Relaxed structures from a DFT study of acetylacetone (enol) adsorbed on Si(110), with one H on each top Si atom

They can include metastable forms and reference structures, such as a clean host or a free molecule. Learned potentials proposed many of the starting structures, and made any amorphous part.

A slab (C5H32O2Si60), relaxed in r2SCAN+rVV10 with the first 24 atoms held:
99
Lattice="11.531 0 0 0 10.8715 0 0 0 31" pbc="T T F"
H 0 0.874 5
H 3.844 0.874 5
H 7.687 0.874 5
H 1.922 3.203 5
H 5.766 3.203 5
H 9.609 3.203 5
H 0 6.309 5
H 3.844 6.309 5
H 7.687 6.309 5
H 1.922 8.639 5
H 5.766 8.639 5
H 9.609 8.639 5
Si 0 0 6.214
Si 3.844 0 6.214
Si 7.687 0 6.214
Si 1.922 4.077 6.214
Si 5.766 4.077 6.214
Si 9.609 4.077 6.214
Si 0 5.436 6.214
Si 3.844 5.436 6.214
Si 7.687 5.436 6.214
Si 1.922 9.513 6.214
Si 5.766 9.513 6.214
Si 9.609 9.513 6.214
Si 0.001 1.359 8.127
Si 3.845 1.358 8.13
Si 7.687 1.358 8.13
Si 1.923 2.717 8.128
Si 5.766 2.718 8.13
Si 9.609 2.716 8.124
Si 0.001 6.796 8.128
Si 3.845 6.795 8.129
Si 7.687 6.795 8.129
Si 1.923 8.153 8.129
Si 5.766 8.154 8.129
Si 9.609 8.153 8.129
Si 1.923 4.078 10.046
Si 5.766 4.077 10.05
Si 9.609 4.08 10.037
Si 0 5.436 10.046
Si 3.845 5.437 10.05
Si 7.687 5.437 10.048
Si 1.923 9.511 10.05
Si 0 10.868 10.044
Si 3.845 10.869 10.049
Si 7.688 10.87 10.05
Si 5.768 9.51 10.051
Si 9.609 9.51 10.05
Si 3.846 1.358 11.968
Si 7.69 1.359 11.969
Si 11.529 1.36 11.957
Si 1.923 2.715 11.963
Si 5.768 2.718 11.97
Si 9.61 2.722 11.951
Si 0 6.79 11.97
Si 3.845 6.796 11.971
Si 7.689 6.787 11.975
Si 1.92 8.152 11.971
Si 5.769 8.153 11.973
Si 9.609 8.151 11.973
Si 7.69 0 13.887
Si 11.526 -0.001 13.87
Si 1.925 4.082 13.872
Si 5.768 4.079 13.886
Si 9.613 4.068 13.873
Si 0 5.416 13.878
Si 3.847 5.425 13.879
Si 7.693 5.415 13.887
Si 1.917 9.527 13.878
Si 5.769 9.525 13.882
Si 9.608 9.525 13.881
Si 3.843 10.863 13.879
H 9.618 3.144 15.042
H 3.84 0.868 15.093
H 7.694 0.874 15.099
H 11.519 0.886 15.07
H 1.931 3.205 15.084
H 5.761 3.203 15.097
H 0.011 6.302 15.082
H 3.839 6.296 15.095
H 7.689 6.299 15.093
H 1.912 8.657 15.096
H 5.768 8.652 15.096
H 9.617 8.652 15.097
H 9.502 6.569 16.742
H 1.465 1.922 16.971
H 8.986 3.119 17.432
O 9.916 1.912 17.47
O 8.798 4.127 17.463
C 11.024 2.483 17.594
C 11.127 3.91 17.617
C 9.989 4.68 17.568
C 9.978 6.163 17.638
H 0.5 0.603 17.685
C 0.74 1.662 17.746
H 0.561 4.385 17.713
H 10.983 6.568 17.726
H 9.376 6.483 18.491
H 1.212 1.878 18.708

A slab (C5H32O2Si60), relaxed in r2SCAN+rVV10 with the first 24 atoms held:
99
Lattice="11.531 0 0 0 10.8715 0 0 0 31" pbc="T T F"
H 0 0.874 5
H 3.844 0.874 5
H 7.687 0.874 5
H 1.922 3.203 5
H 5.766 3.203 5
H 9.609 3.203 5
H 0 6.309 5
H 3.844 6.309 5
H 7.687 6.309 5
H 1.922 8.639 5
H 5.766 8.639 5
H 9.609 8.639 5
Si 0 0 6.214
Si 3.844 0 6.214
Si 7.687 0 6.214
Si 1.922 4.077 6.214
Si 5.766 4.077 6.214
Si 9.609 4.077 6.214
Si 0 5.436 6.214
Si 3.844 5.436 6.214
Si 7.687 5.436 6.214
Si 1.922 9.513 6.214
Si 5.766 9.513 6.214
Si 9.609 9.513 6.214
Si 0.001 1.358 8.13
Si 3.845 1.359 8.129
Si 7.688 1.358 8.13
Si 1.922 2.717 8.127
Si 5.767 2.717 8.125
Si 9.61 2.717 8.129
Si 0 6.796 8.129
Si 3.844 6.797 8.128
Si 7.689 6.796 8.129
Si 1.922 8.154 8.129
Si 5.766 8.154 8.129
Si 9.61 8.155 8.129
Si 3.845 -0.001 10.048
Si 1.923 4.08 10.043
Si 5.767 4.08 10.038
Si 9.611 4.079 10.046
Si 0.002 5.439 10.049
Si 3.845 5.438 10.046
Si 7.689 5.438 10.049
Si 0.002 10.87 10.05
Si 7.688 10.87 10.05
Si 1.924 9.511 10.051
Si 5.766 9.509 10.052
Si 9.61 9.511 10.051
Si 0.005 1.363 11.966
Si 3.845 1.366 11.961
Si 7.685 1.364 11.965
Si 1.924 2.727 11.964
Si 5.766 2.727 11.956
Si 9.611 2.718 11.964
Si 0.003 6.796 11.973
Si 3.845 6.782 11.977
Si 7.689 6.788 11.976
Si 5.766 8.147 11.972
Si 1.928 8.152 11.972
Si 9.61 8.152 11.972
Si 1.922 4.08 13.884
Si 5.764 4.077 13.876
Si 9.615 4.085 13.873
Si 0.005 5.427 13.883
Si 3.844 5.422 13.898
Si 7.686 5.42 13.891
Si 1.928 9.526 13.88
Si 5.768 9.521 13.879
Si 9.611 9.527 13.88
Si 0.004 10.868 13.877
Si 3.851 10.87 13.871
Si 7.687 10.869 13.877
H 5.761 3.143 15.041
H 0.006 0.869 15.093
H 3.865 0.875 15.084
H 7.684 0.87 15.094
H 1.897 3.173 15.068
H 9.63 3.199 15.079
H 3.849 6.321 15.089
H 7.692 6.295 15.102
H 11.529 6.299 15.097
H 1.93 8.659 15.099
H 5.765 8.656 15.098
H 9.61 8.658 15.097
H 7.928 3.474 16.794
H 2.465 1.557 16.921
H 4.719 4.963 17.184
O 3.347 4.349 17.254
O 5.746 4.93 17.262
C 3.634 3.185 17.625
C 6.004 3.695 17.634
C 2.534 2.184 17.816
C 4.99 2.791 17.841
C 7.447 3.379 17.772
H 1.583 2.697 17.947
H 5.224 1.782 18.148
H 7.604 2.372 18.149
H 7.926 4.104 18.434
H 2.735 1.524 18.66

A slab (C5H32O2Si60), relaxed in r2SCAN+rVV10 with the first 24 atoms held:
99
Lattice="11.531 0 0 0 10.8715 0 0 0 31" pbc="T T F"
H 0 0.874 5
H 3.844 0.874 5
H 7.687 0.874 5
H 1.922 3.203 5
H 5.766 3.203 5
H 9.609 3.203 5
H 0 6.309 5
H 3.844 6.309 5
H 7.687 6.309 5
H 1.922 8.639 5
H 5.766 8.639 5
H 9.609 8.639 5
Si 0 0 6.214
Si 3.844 0 6.214
Si 7.687 0 6.214
Si 1.922 4.077 6.214
Si 5.766 4.077 6.214
Si 9.609 4.077 6.214
Si 0 5.436 6.214
Si 3.844 5.436 6.214
Si 7.687 5.436 6.214
Si 1.922 9.513 6.214
Si 5.766 9.513 6.214
Si 9.609 9.513 6.214
Si 0.001 1.36 8.128
Si 3.844 1.359 8.13
Si 7.687 1.36 8.126
Si 1.923 2.719 8.13
Si 5.765 2.718 8.129
Si 9.609 2.718 8.128
Si 0.001 6.795 8.129
Si 3.844 6.794 8.13
Si 7.687 6.795 8.129
Si 1.923 8.153 8.129
Si 5.765 8.153 8.129
Si 9.61 8.152 8.127
Si 3.844 0 10.05
Si 1.923 4.078 10.049
Si 9.609 4.078 10.046
Si 0.001 5.436 10.049
Si 7.687 5.437 10.049
Si 1.922 9.511 10.05
Si 5.765 9.512 10.049
Si 9.609 9.512 10.043
Si 0.001 10.87 10.045
Si 7.687 10.869 10.041
Si 5.766 4.076 10.05
Si 3.845 5.437 10.051
Si 0 1.359 11.962
Si 3.845 1.358 11.97
Si 7.689 1.352 11.96
Si 1.922 2.717 11.968
Si 5.769 2.715 11.97
Si 9.607 2.716 11.962
Si 3.846 6.795 11.973
Si 7.687 6.798 11.969
Si 11.529 6.794 11.97
Si 1.922 8.152 11.971
Si 5.767 8.16 11.975
Si 9.609 8.157 11.964
Si 7.694 0.001 13.882
Si 1.92 4.083 13.88
Si 5.767 4.079 13.884
Si 9.603 4.078 13.875
Si 3.845 5.423 13.881
Si 7.686 5.425 13.877
Si 11.525 5.422 13.879
Si 1.924 9.523 13.879
Si 5.77 9.531 13.887
Si 9.611 9.523 13.875
Si 0.001 10.863 13.872
Si 3.845 10.868 13.885
H 0.003 0.874 15.078
H 3.837 0.872 15.097
H 7.707 0.912 15.063
H 1.917 3.208 15.093
H 5.772 3.207 15.098
H 9.586 3.199 15.084
H 3.844 6.295 15.096
H 7.692 6.298 15.092
H 11.523 6.293 15.096
H 5.76 8.647 15.094
H 9.625 8.623 15.068
H 1.917 8.652 15.096
H 7.543 8.252 16.73
H 10.965 2.679 16.926
H 7.471 0.85 17.545
C 9.557 1.235 17.608
O 8.511 1.927 17.56
H 9.06 8.054 17.635
C 8.105 8.572 17.612
C 8.28 10.046 17.582
H 10.409 10.095 17.616
O 7.162 10.735 17.56
C 9.502 10.681 17.588
H 0.193 1.253 17.675
C 10.879 1.937 17.721
H 7.512 8.292 18.485
H 10.905 2.479 18.669

A slab (C5H32O2Si60), relaxed in r2SCAN+rVV10 with the first 24 atoms held:
99
Lattice="11.531 0 0 0 10.8715 0 0 0 31" pbc="T T F"
H 0 0.874 5
H 3.844 0.874 5
H 7.687 0.874 5
H 1.922 3.203 5
H 5.766 3.203 5
H 9.609 3.203 5
H 0 6.309 5
H 3.844 6.309 5
H 7.687 6.309 5
H 1.922 8.639 5
H 5.766 8.639 5
H 9.609 8.639 5
Si 0 0 6.214
Si 3.844 0 6.214
Si 7.687 0 6.214
Si 1.922 4.077 6.214
Si 5.766 4.077 6.214
Si 9.609 4.077 6.214
Si 0 5.436 6.214
Si 3.844 5.436 6.214
Si 7.687 5.436 6.214
Si 1.922 9.513 6.214
Si 5.766 9.513 6.214
Si 9.609 9.513 6.214
Si 0 1.359 8.129
Si 3.845 1.359 8.129
Si 7.688 1.358 8.129
Si 1.922 2.716 8.128
Si 5.767 2.717 8.128
Si 9.609 2.717 8.129
Si 0 6.795 8.129
Si 3.845 6.796 8.125
Si 7.688 6.795 8.13
Si 1.922 8.154 8.128
Si 5.767 8.154 8.129
Si 9.609 8.154 8.13
Si 0.001 0 10.05
Si 3.845 0.001 10.05
Si 7.687 0 10.05
Si 1.923 4.075 10.046
Si 5.767 4.075 10.046
Si 9.61 4.075 10.049
Si 0 5.434 10.046
Si 3.845 5.433 10.038
Si 7.688 5.435 10.049
Si 1.923 9.513 10.046
Si 9.61 9.513 10.049
Si 5.766 9.512 10.05
Si 0.004 1.359 11.971
Si 3.846 1.36 11.971
Si 7.686 1.358 11.972
Si 1.924 2.721 11.969
Si 5.766 2.722 11.971
Si 9.61 2.715 11.971
Si 0.001 6.795 11.964
Si 3.846 6.787 11.955
Si 7.688 6.793 11.97
Si 1.926 8.149 11.96
Si 5.765 8.151 11.969
Si 9.61 8.152 11.968
Si 1.926 4.091 13.88
Si 5.766 4.091 13.883
Si 9.609 4.085 13.88
Si 0 5.426 13.874
Si 3.846 5.437 13.876
Si 7.688 5.431 13.886
Si 1.927 9.511 13.873
Si 5.766 9.511 13.886
Si 9.611 9.52 13.879
Si 0.006 10.857 13.878
Si 3.846 10.856 13.878
Si 7.685 10.858 13.881
H 3.846 6.356 15.049
H 0.011 0.855 15.095
H 3.837 0.857 15.094
H 7.687 0.86 15.095
H 1.914 3.202 15.081
H 5.777 3.201 15.083
H 9.615 3.213 15.095
H 7.692 6.306 15.098
H 11.526 6.304 15.085
H 1.932 8.629 15.078
H 5.761 8.638 15.1
H 9.615 8.645 15.093
H 4.071 2.761 16.658
H 0.564 7.361 17.095
O 4.793 5.186 17.423
H 4.605 6.196 17.424
C 3.603 4.632 17.535
O 3.68 7.401 17.51
C 3.612 3.148 17.571
C 2.468 5.401 17.62
C 2.573 6.828 17.631
H 2.608 2.743 17.668
H 1.503 4.924 17.718
H 1.56 8.706 17.717
C 1.33 7.648 17.819
H 4.229 2.807 18.406
H 0.914 7.461 18.813

A slab (C5H32O2Si60), relaxed in r2SCAN+rVV10 with the first 24 atoms held:
99
Lattice="11.531 0 0 0 10.8715 0 0 0 31" pbc="T T F"
H 0 0.874 5
H 3.844 0.874 5
H 7.687 0.874 5
H 1.922 3.203 5
H 5.766 3.203 5
H 9.609 3.203 5
H 0 6.309 5
H 3.844 6.309 5
H 7.687 6.309 5
H 1.922 8.639 5
H 5.766 8.639 5
H 9.609 8.639 5
Si 0 0 6.214
Si 3.844 0 6.214
Si 7.687 0 6.214
Si 1.922 4.077 6.214
Si 5.766 4.077 6.214
Si 9.609 4.077 6.214
Si 0 5.436 6.214
Si 3.844 5.436 6.214
Si 7.687 5.436 6.214
Si 1.922 9.513 6.214
Si 5.766 9.513 6.214
Si 9.609 9.513 6.214
Si 0 1.361 8.128
Si 3.844 1.36 8.13
Si 7.686 1.362 8.123
Si 1.923 2.719 8.129
Si 5.765 2.72 8.131
Si 9.609 2.72 8.128
Si 0.001 6.794 8.129
Si 3.844 6.795 8.128
Si 7.686 6.793 8.131
Si 1.922 8.153 8.128
Si 5.765 8.152 8.129
Si 9.608 8.151 8.127
Si 7.685 0 10.035
Si 9.608 4.08 10.047
Si 0.001 5.435 10.05
Si 3.845 5.44 10.049
Si 1.922 9.512 10.046
Si 5.767 9.512 10.048
Si 9.606 9.511 10.043
Si 3.846 10.869 10.047
Si 11.529 10.867 10.043
Si 1.925 4.075 10.051
Si 5.763 4.078 10.054
Si 7.685 5.439 10.056
Si 7.682 1.357 11.949
Si 3.851 1.342 11.975
Si 11.527 1.353 11.96
Si 1.924 2.7 11.963
Si 5.762 2.72 11.977
Si 9.607 2.712 11.957
Si 3.848 6.805 11.967
Si 7.685 6.801 11.979
Si 11.526 6.797 11.968
Si 1.919 8.154 11.966
Si 5.769 8.172 11.984
Si 9.606 8.161 11.967
Si 7.688 0.021 13.876
Si 1.915 4.072 13.864
Si 5.762 4.094 13.891
Si 9.606 4.072 13.869
Si 3.827 5.424 13.864
Si 7.694 5.426 13.887
Si 11.526 5.417 13.871
Si 1.91 9.523 13.874
Si 5.781 9.516 13.925
Si 9.602 9.532 13.876
Si 3.842 10.854 13.905
Si 11.524 10.868 13.877
H 7.719 0.957 15.037
H 0.001 0.873 15.088
H 3.795 0.894 15.088
H 1.92 3.21 15.087
H 5.754 3.22 15.106
H 9.613 3.2 15.084
H 0 6.281 15.092
H 3.768 6.298 15.072
H 7.73 6.282 15.11
H 1.884 8.64 15.083
H 9.612 8.638 15.074
O 5.885 8.435 15.2
H 4.042 8.524 16.138
H 7.471 8.951 16.341
C 5.099 8.569 16.422
H 5.278 6.437 16.733
O 7.737 9.676 16.932
C 5.375 9.875 17.105
C 5.428 7.363 17.289
C 6.616 10.33 17.341
H 7.512 1.386 17.398
H 4.536 10.462 17.454
H 6.462 7.402 17.635
C 6.946 0.72 18.054
H 4.779 7.359 18.166
H 6.044 1.227 18.388
H 7.579 0.506 18.918

A slab (C5H32O2Si60), relaxed in r2SCAN+rVV10 with the first 24 atoms held:
99
Lattice="11.531 0 0 0 10.8715 0 0 0 31" pbc="T T F"
H 0 0.874 5
H 3.844 0.874 5
H 7.687 0.874 5
H 1.922 3.203 5
H 5.766 3.203 5
H 9.609 3.203 5
H 0 6.309 5
H 3.844 6.309 5
H 7.687 6.309 5
H 1.922 8.639 5
H 5.766 8.639 5
H 9.609 8.639 5
Si 0 0 6.214
Si 3.844 0 6.214
Si 7.687 0 6.214
Si 1.922 4.077 6.214
Si 5.766 4.077 6.214
Si 9.609 4.077 6.214
Si 0 5.436 6.214
Si 3.844 5.436 6.214
Si 7.687 5.436 6.214
Si 1.922 9.513 6.214
Si 5.766 9.513 6.214
Si 9.609 9.513 6.214
Si 0 1.361 8.128
Si 3.845 1.362 8.123
Si 7.687 1.359 8.13
Si 1.923 2.72 8.129
Si 5.767 2.72 8.131
Si 9.608 2.719 8.129
Si -0.001 6.794 8.129
Si 3.845 6.793 8.131
Si 7.687 6.795 8.128
Si 1.923 8.151 8.126
Si 5.766 8.153 8.13
Si 9.609 8.153 8.128
Si 3.846 0 10.036
Si 1.924 4.08 10.047
Si -0.001 5.435 10.049
Si 7.686 5.441 10.049
Si 1.925 9.511 10.042
Si 5.764 9.512 10.05
Si 9.61 9.512 10.046
Si 0.002 10.868 10.043
Si 7.685 10.869 10.048
Si 5.768 4.078 10.054
Si 9.606 4.076 10.051
Si 3.847 5.439 10.056
Si 3.849 1.357 11.95
Si 7.68 1.343 11.975
Si 0.004 1.354 11.96
Si 1.924 2.712 11.958
Si 5.769 2.72 11.977
Si 9.608 2.701 11.963
Si 0.005 6.797 11.968
Si 3.846 6.801 11.979
Si 7.683 6.805 11.967
Si 1.925 8.161 11.965
Si 5.762 8.173 11.987
Si 9.612 8.153 11.965
Si 3.841 0.019 13.876
Si 1.925 4.073 13.87
Si 5.77 4.095 13.891
Si 9.616 4.073 13.865
Si 0.005 5.418 13.871
Si 3.838 5.426 13.888
Si 7.704 5.425 13.864
Si 1.928 9.53 13.874
Si 5.751 9.519 13.928
Si 9.621 9.523 13.873
Si 0.006 10.868 13.876
Si 7.69 10.856 13.904
H 3.808 0.955 15.038
H 0 0.872 15.088
H 7.739 0.894 15.089
H 1.918 3.2 15.085
H 5.777 3.22 15.106
H 9.612 3.21 15.087
H 0.001 6.282 15.092
H 3.804 6.283 15.111
H 7.763 6.3 15.072
H 1.914 8.634 15.069
H 9.647 8.64 15.082
O 5.656 8.445 15.21
H 7.491 8.592 16.156
H 4.052 8.928 16.331
C 6.431 8.608 16.435
H 6.313 6.473 16.76
O 3.761 9.645 16.919
C 6.114 9.909 17.111
C 6.132 7.398 17.308
C 4.86 10.329 17.339
H 3.903 1.356 17.396
H 6.934 10.519 17.466
H 5.095 7.411 17.647
C 4.489 0.707 18.052
H 6.774 7.419 18.189
H 5.373 1.242 18.391
H 3.86 0.47 18.914

A slab (C5H32O2Si60), relaxed in r2SCAN+rVV10 with the first 24 atoms held:
99
Lattice="11.531 0 0 0 10.8715 0 0 0 31" pbc="T T F"
H 0 0.874 5
H 3.844 0.874 5
H 7.687 0.874 5
H 1.922 3.203 5
H 5.766 3.203 5
H 9.609 3.203 5
H 0 6.309 5
H 3.844 6.309 5
H 7.687 6.309 5
H 1.922 8.639 5
H 5.766 8.639 5
H 9.609 8.639 5
Si 0 0 6.214
Si 3.844 0 6.214
Si 7.687 0 6.214
Si 1.922 4.077 6.214
Si 5.766 4.077 6.214
Si 9.609 4.077 6.214
Si 0 5.436 6.214
Si 3.844 5.436 6.214
Si 7.687 5.436 6.214
Si 1.922 9.513 6.214
Si 5.766 9.513 6.214
Si 9.609 9.513 6.214
Si 0.001 1.362 8.126
Si 3.844 1.36 8.13
Si 7.687 1.36 8.128
Si 1.923 2.72 8.131
Si 5.765 2.718 8.128
Si 9.608 2.719 8.129
Si 0 6.793 8.128
Si 3.845 6.793 8.131
Si 7.686 6.794 8.129
Si 1.923 8.151 8.123
Si 5.765 8.153 8.13
Si 9.609 8.152 8.128
Si 0.002 0.002 10.041
Si 3.842 0 10.05
Si 7.687 0 10.046
Si 5.764 4.072 10.05
Si 9.608 4.078 10.049
Si 0.001 5.433 10.047
Si 1.923 9.513 10.036
Si 5.763 9.516 10.047
Si 9.611 9.517 10.042
Si 1.924 4.074 10.056
Si 3.846 5.435 10.054
Si 7.684 5.437 10.051
Si 1.926 8.156 11.95
Si 3.84 1.34 11.987
Si 0.002 1.352 11.965
Si 7.689 1.359 11.965
Si 1.924 2.712 11.979
Si 5.761 2.708 11.967
Si 9.613 2.716 11.968
Si 0.002 6.801 11.958
Si 3.846 6.793 11.977
Si 7.685 6.811 11.963
Si 5.758 8.17 11.975
Si 9.612 8.159 11.96
Si 1.915 4.087 13.888
Si 5.781 4.088 13.865
Si 9.613 4.095 13.871
Si 0.003 5.44 13.87
Si 3.847 5.418 13.891
Si 7.693 5.44 13.865
Si 1.918 9.494 13.876
Si 5.767 9.528 13.903
Si 9.614 9.517 13.876
Si 0.005 10.854 13.874
Si 3.828 10.866 13.928
Si 7.698 10.862 13.873
H 1.885 8.558 15.038
H 7.724 0.872 15.082
H 11.521 0.88 15.069
H 1.881 3.23 15.11
H 5.84 3.213 15.072
H 9.609 3.231 15.092
H 3.854 6.293 15.106
H 7.689 6.303 15.087
H 11.526 6.312 15.085
H 5.815 8.619 15.089
H 9.608 8.64 15.087
O 3.734 1.068 15.21
H 5.568 0.918 16.158
H 2.128 0.589 16.332
C 4.508 0.904 16.436
H 4.394 3.039 16.76
O 1.836 10.745 16.92
C 4.188 10.475 17.112
C 4.211 2.114 17.309
C 2.933 10.058 17.34
H 1.973 8.161 17.395
H 5.007 9.863 17.467
H 3.174 2.104 17.648
C 2.558 8.809 18.052
H 4.853 2.092 18.19
H 3.441 8.273 18.392
H 1.929 9.046 18.913
